Relaxed structures from a DFT study of N on O's site in amorphous In2O3

They can include metastable forms and reference structures, such as a clean host or a free molecule. Learned potentials proposed many of the starting structures, and made any amorphous part.

A periodic cell (In72NO107, charge -1), relaxed in HSE06:
180
Lattice="13.4645 0 0 0 13.4645 0 0 0 13.4645" pbc="T T T"
O 0.562 4.392 0.013
O 2.891 2.015 0.114
O 8.434 1.657 0.226
In 7.11 0.02 0.263
In 0.893 0.765 0.313
In 7.741 5.142 0.32
In 13.364 6.512 0.316
In 10.436 0.995 0.376
In 3.903 0.003 0.53
In 4.755 3.054 0.507
O 4.189 7.895 0.533
O 11.395 5.717 0.558
O 5.585 11.973 0.625
In 10.412 7.66 0.676
In 8.814 10.625 0.747
O 12.312 13.424 0.713
In 3.249 6.074 0.907
In 6.288 7.83 0.924
O 2.039 12.534 0.936
O 11.407 2.803 1.1
O 12.41 8.15 1.138
O 8.502 6.976 1.301
O 9.832 12.52 1.256
O 6.042 5.803 1.494
O 13.03 10.924 1.696
O 10.08 9.451 1.824
O 3.473 4.2 1.937
O 2.054 9.274 1.904
In 1.304 3.836 1.977
O 8.826 4.364 2.121
O 1.24 5.935 2.066
N 0.815 1.833 2.162
O 6.007 3.001 2.248
In 10.951 4.624 2.224
O 7.212 0.452 2.333
In 8.128 2.458 2.42
In 11.659 12.28 2.413
O 4.018 0.777 2.491
In 1.672 11.257 2.546
O 5.818 9.058 2.584
In 5.878 11.14 2.577
O 7.96 11.084 2.737
O 9.988 1.351 2.799
In 12.254 1.842 2.871
In 12.573 9.194 2.871
In 3.83 8.836 2.997
O 3.755 6.698 3.119
O 3.816 11.009 3.149
In 5.183 4.953 3.165
In 8.862 13.01 3.239
In 8.47 6.324 3.306
O 12.586 3.874 3.359
In 2.285 1.266 3.592
In 5.655 1.264 3.661
O 10.491 6.045 3.687
O 12.478 0.051 3.837
In 1.819 6.853 3.865
In 9.303 9.745 3.873
O 10.385 11.651 3.98
O 1.912 12.743 4.102
O 0.057 7.828 4.192
O 0.211 10.691 4.261
O 5.897 12.489 4.275
O 6.915 5.585 4.367
O 8.156 8.11 4.353
O 11.147 8.979 4.388
O 7.365 2.237 4.507
O 1.809 3.036 4.634
O 2.693 8.756 4.847
In 3.838 12.233 4.865
O 4.873 3.985 4.978
In 11.612 7.121 5.125
O 4.181 0.88 5.205
In 0.018 3.907 5.264
In 0.108 12.57 5.351
O 8.603 13.201 5.39
O 1.614 5.547 5.49
In 6.887 4.045 5.716
O 5.656 10.001 5.656
In 6.797 8.277 5.84
In 0.677 9.344 5.777
In 6.925 11.697 5.905
In 3.104 4.048 5.955
O 8.614 10.535 6.02
O 12.411 5.438 6.125
In 10.28 12.054 6.051
O 12.027 2.71 6.194
In 8.413 1.55 6.344
O 8.947 3.549 6.349
O 1.184 0.526 6.478
O 5.083 7.377 6.635
In 3.9 9.191 6.615
O 11.969 13.092 6.737
In 10.749 4.348 6.758
O 10.084 6.568 6.777
O 12.863 7.968 6.798
O 3.447 11.523 6.759
O 6.55 2.319 7.131
In 4.792 1.143 7.171
O 0.558 11.056 7.222
In 1.193 6.548 7.292
O 1.963 8.529 7.378
In 13.096 1.499 7.546
O 3.662 2.811 7.465
O 10.846 10.757 7.53
O 6.924 5.178 7.619
O 6.213 12.757 7.574
O 7.777 8.375 7.697
O 2.989 5.434 7.818
In 1.958 12.716 7.947
O 0.76 3.383 8.05
In 8.492 6.515 8.108
O 8.937 0.715 8.17
In 4.98 6.067 8.249
In 11.619 7.126 8.248
In 9.154 9.84 8.193
O 4.579 9.657 8.551
In 12.315 11.773 8.562
O 3.808 0.158 8.737
In 4.671 11.665 8.742
O 10.969 5.046 8.756
In 6.845 3.346 8.926
O 0.015 6.376 8.993
In 1.26 9.646 9.024
O 0.26 13.421 9.036
In 2.696 3.662 9.062
O 12.014 2.184 9.297
O 10.414 8.419 9.311
In 7.428 13.196 9.395
In 12.927 4.242 9.457
O 2.44 11.319 9.52
O 5.19 4.355 9.61
O 8.588 11.326 9.562
In 10.111 1.447 9.767
O 12.867 10.088 9.794
O 8.733 3.213 9.916
O 6.398 1.626 10.109
O 8.454 6.34 10.139
O 11.212 12.938 10.055
O 4.853 6.85 10.152
O 2.264 8.33 10.287
In 4.391 8.792 10.408
O 5.775 12.291 10.476
O 3.166 2.445 10.634
O 1.428 4.691 10.562
In 9.864 4.912 10.709
In 12.839 0.711 10.832
In 4.555 0.904 10.824
O 6.455 9.292 10.801
In 1.1 6.761 10.91
O 8.681 0.485 11.019
In 11.535 8.929 11.079
O 11.851 4.597 11.192
In 9.679 12.02 11.197
In 5.342 5.327 11.497
In 7.891 7.994 11.473
In 2.217 11.618 11.573
In 7.854 2.492 11.821
O 12.79 7.424 11.753
O 11.094 1.637 11.921
O 3.931 10.125 12.019
O 0.442 12.811 12.025
O 3.47 13.105 11.99
O 0.354 2.082 12.122
In 2.087 3.402 12.165
O 9.829 8.199 12.202
In 6.064 10.837 12.165
O 11.07 10.764 12.207
O 9.064 4.208 12.475
O 6.734 6.618 12.509
O 1.056 10.189 12.51
O 6.366 3.792 12.64
O 3.764 4.729 12.745
O 8.038 11.874 12.662
In 12.225 3.407 12.767
O 5.52 1.167 13.009
O 1.808 7.008 12.963
In 12.877 11.346 13.094
In 2.526 8.987 13.309
O 7.256 9.417 13.412
